Relaxed surfaces of Pt (P63/mmc)

Miller indices refer to the conventional cell with roughly a = 2.7 Å, c = 9.2 Å. A slab's termination, or an adsorbate's site, needn't be the most stable one. Unless it was free, the lattice is the bulk crystal's, which may come from another functional.

A (10-10) slab (Pt28), relaxed in LDA with the first 12 atoms held:
28
Lattice="2.7331 0 0 0 9.1487 0 0 0 29.9997" pbc="T T F"
Pt 0 6.861 11.844
Pt 1.367 0 12.633
Pt 1.367 4.574 12.633
Pt 0 2.287 13.422
Pt 1.367 6.861 14.211
Pt 0 0 15
Pt 0 4.574 15
Pt 1.367 2.287 15.789
Pt 0 6.861 16.578
Pt 1.367 0 17.367
Pt 1.367 4.574 17.367
Pt 0 2.287 18.156
Pt 0 6.861 7.343
Pt 1.367 0.02 7.86
Pt 1.367 4.554 7.86
Pt 0 2.287 8.503
Pt 1.367 6.861 9.611
Pt 0 0.043 10.248
Pt 0 4.532 10.248
Pt 1.367 2.287 11.006
Pt 1.367 6.861 18.994
Pt 0 4.617 19.752
Pt 0 9.106 19.752
Pt 1.367 2.287 20.389
Pt 0 6.861 21.497
Pt 1.367 4.595 22.139
Pt 1.367 9.128 22.139
Pt 0 2.287 22.657

A (10-13) slab (Pt28), relaxed in LDA with the first 9 atoms held:
28
Lattice="2.7331 0 0 1.3666 11.581 0 0 0 27.153" pbc="T T F"
Pt 1.367 2.162 11.785
Pt 2.733 4.453 12.564
Pt 2.733 7.227 12.719
Pt 2.733 10.001 12.875
Pt 2.733 0.711 13.654
Pt 1.367 3.002 14.433
Pt 1.367 5.776 14.589
Pt 1.367 8.55 14.745
Pt 2.733 10.841 15.524
Pt 2.733 0.12 7.317
Pt 2.734 2.831 7.431
Pt 1.367 5.083 8
Pt 2.733 7.281 8.751
Pt 2.732 9.944 8.753
Pt 1.367 1.335 9.257
Pt 2.733 3.67 9.977
Pt 1.366 5.938 10.723
Pt 1.366 8.679 10.746
Pt 1.367 11.371 10.99
Pt 2.733 1.514 16.344
Pt 2.733 4.315 16.471
Pt 2.733 7.057 16.575
Pt 1.367 9.374 17.298
Pt 1.366 0.241 18.308
Pt 1.366 2.897 18.323
Pt 1.366 5.587 18.49
Pt 2.733 7.789 19.227
Pt 1.366 10.042 19.773

A (0001) slab (Pt8), relaxed in LDA with the first 4 atoms held:
8
Lattice="2.7331 0 0 -1.3666 2.367 0 0 0 30.2302" pbc="T T F"
Pt 0 1.578 11.684
Pt 0 0 13.971
Pt 1.367 0.789 16.259
Pt 0 0 18.546
Pt 1.367 0.789 7.13
Pt 0 0 9.403
Pt 0 1.578 20.81
Pt 0 0 23.107

A (10-11) slab (Pt28), relaxed in LDA with the first 12 atoms held:
28
Lattice="2.7331 0 0 1.3666 9.4499 0 0 0 29.3058" pbc="T T F"
Pt 1.367 8.264 11.693
Pt 1.367 5.655 12.648
Pt 2.733 3.243 12.839
Pt 1.367 0.831 13.03
Pt 2.733 7.671 13.985
Pt 2.733 5.062 14.939
Pt 1.367 2.65 15.13
Pt 2.733 0.238 15.321
Pt 1.367 7.078 16.276
Pt 1.367 4.469 17.231
Pt 2.733 2.057 17.422
Pt 2.733 9.095 17.613
Pt 2.733 0.114 7.357
Pt 1.367 6.899 8.101
Pt 1.366 2.234 8.237
Pt 2.733 4.545 8.187
Pt 2.733 8.87 9.49
Pt 2.733 6.226 10.396
Pt 1.367 3.836 10.517
Pt 2.732 1.476 10.68
Pt 2.732 6.434 18.61
Pt 2.736 3.9 19.546
Pt 1.367 1.43 19.682
Pt 1.366 8.455 19.793
Pt 1.366 5.783 21.084
Pt 1.369 3.157 21.764
Pt 2.734 0.835 22.016
Pt 2.733 7.931 22.015

A (10-11) slab (Pt56), relaxed in LDA with the first 26 atoms held:
56
Lattice="2.7331 0 0 0 18.8998 0 0 0 30.2606" pbc="T T F"
Pt 1.367 8.264 11.693
Pt 0 17.714 11.693
Pt 1.367 5.655 12.648
Pt 0 15.105 12.648
Pt 0 3.243 12.839
Pt 1.367 12.693 12.839
Pt 1.367 0.831 13.03
Pt 0 10.281 13.03
Pt 0 7.671 13.985
Pt 1.367 17.121 13.985
Pt 0 5.062 14.939
Pt 1.367 14.512 14.939
Pt 1.367 2.65 15.13
Pt 0 12.1 15.13
Pt 0 0.238 15.321
Pt 1.367 9.688 15.321
Pt 1.367 7.078 16.276
Pt 0 16.528 16.276
Pt 1.367 4.469 17.231
Pt 0 13.919 17.231
Pt 0 2.057 17.422
Pt 1.367 11.507 17.422
Pt 0 9.095 17.613
Pt 1.367 18.545 17.613
Pt 0 6.486 18.568
Pt 1.367 15.935 18.568
Pt 0 0.043 7.332
Pt 0 16.276 8.104
Pt 0 4.483 8.222
Pt 1.367 6.832 8.248
Pt 1.367 13.91 8.218
Pt 1.367 2.158 8.277
Pt 0 11.588 8.493
Pt 0 8.951 9.215
Pt 1.367 18.289 9.476
Pt 1.367 15.674 10.4
Pt 1.367 3.834 10.532
Pt 0 6.255 10.459
Pt 0 13.286 10.575
Pt 0 1.457 10.686
Pt 1.367 10.823 10.718
Pt 1.367 13.377 19.542
Pt 0 3.843 19.574
Pt 1.367 1.466 19.729
Pt 0 10.914 19.685
Pt 0 17.945 19.802
Pt 1.367 8.526 19.861
Pt 1.367 5.911 20.785
Pt 0 15.248 21.045
Pt 0 12.612 21.767
Pt 0 0.817 22.039
Pt 1.367 3.142 21.984
Pt 1.367 10.289 22.042
Pt 1.367 17.368 22.013
Pt 0 7.924 22.156
Pt 0 5.257 22.929

A (31-40) slab (Pt64), relaxed in LDA with the first 24 atoms held:
64
Lattice="9.1487 0 0 0 9.8544 0 0 0 24.9424" pbc="T T F"
Pt 2.287 7.201 10.611
Pt 0 1.516 10.83
Pt 4.574 1.516 10.83
Pt 6.861 5.685 11.049
Pt 2.287 0 11.268
Pt 0 4.169 11.487
Pt 4.574 4.169 11.487
Pt 6.861 8.338 11.705
Pt 2.287 2.653 11.924
Pt 0 6.822 12.143
Pt 4.574 6.822 12.143
Pt 6.861 1.137 12.362
Pt 2.287 5.306 12.581
Pt 0 9.475 12.799
Pt 4.574 9.475 12.799
Pt 6.861 3.79 13.018
Pt 2.287 7.959 13.237
Pt 0 2.274 13.456
Pt 4.574 2.274 13.456
Pt 6.861 6.443 13.675
Pt 2.287 0.758 13.894
Pt 0 4.927 14.112
Pt 4.574 4.927 14.112
Pt 6.861 9.096 14.331
Pt 6.861 9.481 7.416
Pt 0.015 8.092 7.721
Pt 4.559 8.092 7.721
Pt 6.861 2.199 7.998
Pt 2.287 6.724 8.097
Pt 0.025 0.834 8.187
Pt 4.549 0.834 8.187
Pt 6.861 4.738 8.547
Pt 2.287 9.32 8.486
Pt 0.021 3.386 8.822
Pt 4.553 3.386 8.822
Pt 6.861 7.337 8.922
Pt 2.287 1.982 9.208
Pt 0.007 5.983 9.373
Pt 4.567 5.983 9.373
Pt 2.287 4.571 9.825
Pt 6.861 0.289 9.888
Pt 0.013 8.694 10.23
Pt 4.561 8.694 10.23
Pt 6.861 3.002 10.53
Pt 2.287 3.442 14.412
Pt 4.588 7.604 14.713
Pt 9.135 7.604 14.713
Pt 6.861 1.872 15.117
Pt 2.287 6.155 15.055
Pt 4.582 0.46 15.569
Pt 9.141 0.46 15.569
Pt 6.861 4.461 15.734
Pt 2.287 8.961 16.021
Pt 4.596 3.057 16.121
Pt 9.127 3.057 16.121
Pt 2.287 1.706 16.396
Pt 6.861 6.977 16.457
Pt 4.6 5.61 16.756
Pt 9.123 5.61 16.756
Pt 6.861 9.573 16.846
Pt 2.287 4.244 16.945
Pt 4.589 8.206 17.222
Pt 9.134 8.206 17.222
Pt 2.287 6.817 17.527

A (30-31) slab (Pt52), relaxed in LDA with the first 21 atoms held:
52
Lattice="2.7331 0 0 1.3666 27.5479 0 0 0 24.8319" pbc="T T F"
Pt 2.733 8.708 10.451
Pt 1.367 1.804 10.647
Pt 2.733 13.266 10.844
Pt 1.367 24.727 11.04
Pt 2.733 17.823 11.237
Pt 1.367 10.919 11.433
Pt 2.733 22.38 11.63
Pt 2.733 6.294 11.826
Pt 2.733 26.938 12.023
Pt 1.367 20.034 12.219
Pt 1.367 3.947 12.416
Pt 2.733 15.409 12.612
Pt 1.367 8.505 12.809
Pt 2.733 1.601 13.006
Pt 1.367 13.062 13.202
Pt 2.733 24.523 13.399
Pt 1.367 17.62 13.595
Pt 2.733 10.716 13.792
Pt 1.367 22.177 13.988
Pt 1.367 6.09 14.185
Pt 1.367 26.734 14.381
Pt 2.733 6.718 7.347
Pt 2.733 27.398 7.509
Pt 1.367 4.366 7.675
Pt 2.733 2.082 8.111
Pt 1.367 8.957 8.096
Pt 2.733 15.816 8.146
Pt 1.367 13.461 8.473
Pt 2.733 24.91 8.696
Pt 1.367 18.078 8.882
Pt 2.733 11.148 8.969
Pt 1.367 22.594 9.243
Pt 1.367 6.462 9.601
Pt 1.367 27.135 9.737
Pt 2.733 20.281 9.755
Pt 2.733 4.102 10.059
Pt 1.367 15.604 10.391
Pt 2.733 19.843 14.444
Pt 2.733 3.744 14.749
Pt 1.367 15.186 15.07
Pt 1.367 1.409 15.23
Pt 2.733 8.264 15.33
Pt 2.733 12.875 15.589
Pt 1.367 24.313 15.867
Pt 1.367 10.535 16.033
Pt 2.733 17.386 15.956
Pt 2.733 22.002 16.361
Pt 2.733 5.822 16.511
Pt 1.366 19.648 16.69
Pt 2.733 26.506 16.758
Pt 1.367 3.57 17.151
Pt 2.733 1.219 17.485

A (30-32) slab (Pt56), relaxed in LDA with the first 22 atoms held:
56
Lattice="2.7331 0 0 0 27.8513 0 0 0 25.1051" pbc="T T F"
Pt 0 8.211 10.609
Pt 1.367 22.137 10.609
Pt 1.367 15.107 10.998
Pt 0 19.749 10.998
Pt 0 12.719 11.386
Pt 1.367 26.644 11.386
Pt 0 5.689 11.775
Pt 1.367 10.331 11.775
Pt 1.367 3.301 12.164
Pt 0 17.226 12.164
Pt 0 0.913 12.553
Pt 1.367 24.122 12.553
Pt 1.367 7.809 12.941
Pt 0 21.734 12.941
Pt 0 14.704 13.33
Pt 1.367 19.346 13.33
Pt 1.367 12.316 13.719
Pt 0 26.242 13.719
Pt 1.367 5.286 14.108
Pt 0 9.928 14.108
Pt 0 2.899 14.496
Pt 1.367 16.824 14.496
Pt 0 6.462 7.356
Pt 1.367 4.087 7.493
Pt 0 18.067 7.708
Pt 0 1.787 7.93
Pt 1.367 24.897 8.076
Pt 1.367 8.659 8.273
Pt 0 22.555 8.252
Pt 1.367 20.241 8.535
Pt 0 15.485 8.677
Pt 0 27.095 8.875
Pt 1.367 13.128 9.025
Pt 0 10.781 9.333
Pt 1.367 6.062 9.58
Pt 0 3.678 9.868
Pt 1.367 17.614 9.903
Pt 1.367 1.25 10.219
Pt 0 24.535 10.328
Pt 1.367 0.5 14.777
Pt 0 23.786 14.886
Pt 0 7.421 15.202
Pt 1.367 21.357 15.237
Pt 0 18.973 15.525
Pt 1.367 14.254 15.772
Pt 0 11.907 16.08
Pt 1.367 25.791 16.23
Pt 1.367 9.55 16.428
Pt 0 4.794 16.57
Pt 0 16.376 16.832
Pt 1.367 2.48 16.853
Pt 0 0.138 17.03
Pt 1.367 23.248 17.175
Pt 1.367 6.968 17.397
Pt 0 20.948 17.612
Pt 1.367 18.573 17.75

A (20-21) slab (Pt72), relaxed in LDA with the first 30 atoms held:
72
Lattice="2.7331 0 0 0 36.8996 0 0 0 24.7833" pbc="T T F"
Pt 0 1.863 10.533
Pt 1.367 20.313 10.533
Pt 1.367 8.769 10.631
Pt 0 27.219 10.631
Pt 0 15.675 10.729
Pt 1.367 34.125 10.729
Pt 1.367 13.306 11.218
Pt 0 31.756 11.218
Pt 0 10.936 11.707
Pt 1.367 29.386 11.707
Pt 1.367 17.842 11.805
Pt 0 36.292 11.805
Pt 1.367 6.299 11.903
Pt 0 24.748 11.903
Pt 0 3.929 12.392
Pt 1.367 22.379 12.392
Pt 1.367 1.56 12.881
Pt 0 20.01 12.881
Pt 0 8.466 12.978
Pt 1.367 26.916 12.978
Pt 1.367 15.372 13.076
Pt 0 33.822 13.076
Pt 0 13.002 13.565
Pt 1.367 31.452 13.565
Pt 1.367 10.633 14.054
Pt 0 29.083 14.054
Pt 0 17.539 14.152
Pt 1.367 35.989 14.152
Pt 0 5.995 14.25
Pt 1.367 24.445 14.25
Pt 0 0.037 7.314
Pt 1.367 6.908 7.446
Pt 0 25.344 7.45
Pt 0 4.546 7.675
Pt 1.367 22.976 7.679
Pt 1.367 2.243 8.015
Pt 0 20.696 8.222
Pt 0 9.116 8.291
Pt 1.367 27.575 8.276
Pt 0 34.404 8.394
Pt 1.367 15.959 8.498
Pt 0 13.602 8.841
Pt 1.367 32.067 8.841
Pt 0 29.735 9.249
Pt 1.367 11.274 9.259
Pt 0 18.196 9.297
Pt 1.367 36.585 9.53
Pt 0 6.563 9.687
Pt 1.367 25.042 9.69
Pt 1.367 4.185 10.045
Pt 0 22.687 10.071
Pt 1.367 3.622 14.712
Pt 0 22.123 14.739
Pt 0 1.267 15.093
Pt 1.367 19.745 15.096
Pt 0 26.623 15.253
Pt 1.367 8.112 15.486
Pt 0 15.034 15.524
Pt 1.367 33.472 15.534
Pt 1.367 12.706 15.942
Pt 0 31.141 15.943
Pt 0 10.35 16.286
Pt 1.367 28.803 16.39
Pt 1.367 17.193 16.492
Pt 0 35.632 16.507
Pt 1.367 5.612 16.561
Pt 0 24.065 16.768
Pt 0 3.332 17.104
Pt 1.367 21.763 17.108
Pt 1.367 0.964 17.333
Pt 0 19.4 17.337
Pt 1.367 26.271 17.469

A (20-21) slab (Pt36), relaxed in LDA with the first 15 atoms held:
36
Lattice="2.7331 0 0 1.3666 18.4498 0 0 0 24.6855" pbc="T T F"
Pt 2.733 1.863 10.533
Pt 1.367 8.769 10.631
Pt 2.733 15.675 10.729
Pt 1.367 13.306 11.218
Pt 2.733 10.936 11.707
Pt 1.367 17.842 11.805
Pt 1.367 6.299 11.903
Pt 2.733 3.929 12.392
Pt 1.367 1.56 12.881
Pt 2.733 8.466 12.978
Pt 1.367 15.372 13.076
Pt 2.733 13.002 13.565
Pt 1.367 10.633 14.054
Pt 2.733 17.539 14.152
Pt 2.733 5.995 14.25
Pt 2.733 0.056 7.318
Pt 1.366 6.933 7.45
Pt 2.733 4.566 7.672
Pt 1.366 2.261 8.014
Pt 2.733 9.141 8.298
Pt 1.367 15.965 8.393
Pt 2.733 13.629 8.84
Pt 1.365 11.301 9.252
Pt 2.733 18.14 9.532
Pt 2.732 6.567 9.687
Pt 1.367 4.188 10.043
Pt 1.366 3.625 14.714
Pt 2.733 1.271 15.095
Pt 1.366 8.116 15.484
Pt 2.735 15.042 15.53
Pt 1.367 12.714 15.944
Pt 2.733 10.355 16.286
Pt 1.367 17.198 16.513
Pt 1.367 5.622 16.563
Pt 2.733 3.344 17.105
Pt 1.367 0.978 17.337

A (30-32) slab (Pt56), relaxed in LDA with the first 24 atoms held:
56
Lattice="2.7331 0 0 0 27.8513 0 0 0 25.4938" pbc="T T F"
Pt 0 1.717 10.609
Pt 1.367 24.927 10.609
Pt 1.367 8.613 10.998
Pt 0 22.539 10.998
Pt 0 15.509 11.386
Pt 1.367 20.151 11.386
Pt 1.367 13.121 11.775
Pt 0 27.047 11.775
Pt 1.367 6.091 12.164
Pt 0 10.733 12.164
Pt 0 3.703 12.553
Pt 1.367 17.629 12.553
Pt 1.367 1.315 12.941
Pt 0 24.525 12.941
Pt 0 8.211 13.33
Pt 1.367 22.137 13.33
Pt 1.367 15.107 13.719
Pt 0 19.749 13.719
Pt 0 12.719 14.108
Pt 1.367 26.644 14.108
Pt 0 5.689 14.496
Pt 1.367 10.331 14.496
Pt 1.367 3.301 14.885
Pt 0 17.226 14.885
Pt 0 0.074 7.328
Pt 1.367 6.93 7.744
Pt 0 4.557 7.86
Pt 1.367 2.245 8.102
Pt 1.367 18.532 8.114
Pt 0 25.354 8.271
Pt 1.367 23.015 8.616
Pt 0 9.096 8.687
Pt 0 20.708 8.899
Pt 1.367 15.917 9.07
Pt 0 13.557 9.411
Pt 1.367 27.45 9.521
Pt 1.367 11.212 9.726
Pt 0 6.455 9.962
Pt 1.367 4.063 10.216
Pt 0 18.028 10.294
Pt 0 0.904 15.163
Pt 1.367 24.211 15.284
Pt 0 21.773 15.623
Pt 1.367 7.763 15.82
Pt 1.367 19.384 15.914
Pt 0 14.684 16.159
Pt 1.367 12.34 16.472
Pt 0 26.224 16.643
Pt 0 9.97 16.715
Pt 1.367 5.235 16.793
Pt 1.367 16.803 17.229
Pt 0 2.935 17.254
Pt 1.367 0.588 17.419
Pt 0 23.673 17.563
Pt 1.367 21.373 17.994
Pt 0 18.999 18.143

A (10-13) slab (Pt56), relaxed in LDA with the first 18 atoms held:
56
Lattice="2.7331 0 0 0 23.1621 0 0 0 27.3088" pbc="T T F"
Pt 1.367 2.162 11.785
Pt 0 13.743 11.785
Pt 0 4.453 12.564
Pt 1.367 16.034 12.564
Pt 0 7.227 12.719
Pt 1.367 18.808 12.719
Pt 0 10.001 12.875
Pt 1.367 21.583 12.875
Pt 0 0.711 13.654
Pt 1.367 12.292 13.654
Pt 1.367 3.002 14.433
Pt 0 14.583 14.433
Pt 1.367 5.776 14.589
Pt 0 17.357 14.589
Pt 1.367 8.55 14.745
Pt 0 20.131 14.745
Pt 0 10.841 15.524
Pt 1.367 22.422 15.524
Pt 0 0.17 7.304
Pt 0 2.885 7.427
Pt 1.367 14.487 7.547
Pt 1.367 5.14 8.01
Pt 0 16.739 8.086
Pt 0 7.352 8.813
Pt 1.367 18.931 8.771
Pt 1.367 21.584 8.763
Pt 0 10.065 8.986
Pt 0 12.716 9.003
Pt 1.367 1.362 9.25
Pt 0 3.678 9.975
Pt 1.367 15.201 10.016
Pt 1.367 5.924 10.722
Pt 0 17.544 10.737
Pt 1.367 8.664 10.831
Pt 0 20.288 10.758
Pt 1.367 11.47 10.971
Pt 0 22.974 10.994
Pt 0 1.61 16.315
Pt 1.367 13.114 16.337
Pt 1.367 15.92 16.478
Pt 0 4.296 16.551
Pt 0 7.04 16.571
Pt 1.367 18.66 16.587
Pt 1.367 9.384 17.293
Pt 0 20.906 17.334
Pt 1.367 0.06 18.059
Pt 0 11.868 18.305
Pt 0 14.519 18.323
Pt 1.367 3 18.546
Pt 1.367 5.653 18.537
Pt 0 17.232 18.495
Pt 0 7.845 19.223
Pt 1.367 19.444 19.299
Pt 1.367 10.097 19.762
Pt 0 21.699 19.881
Pt 0 1.252 20.005
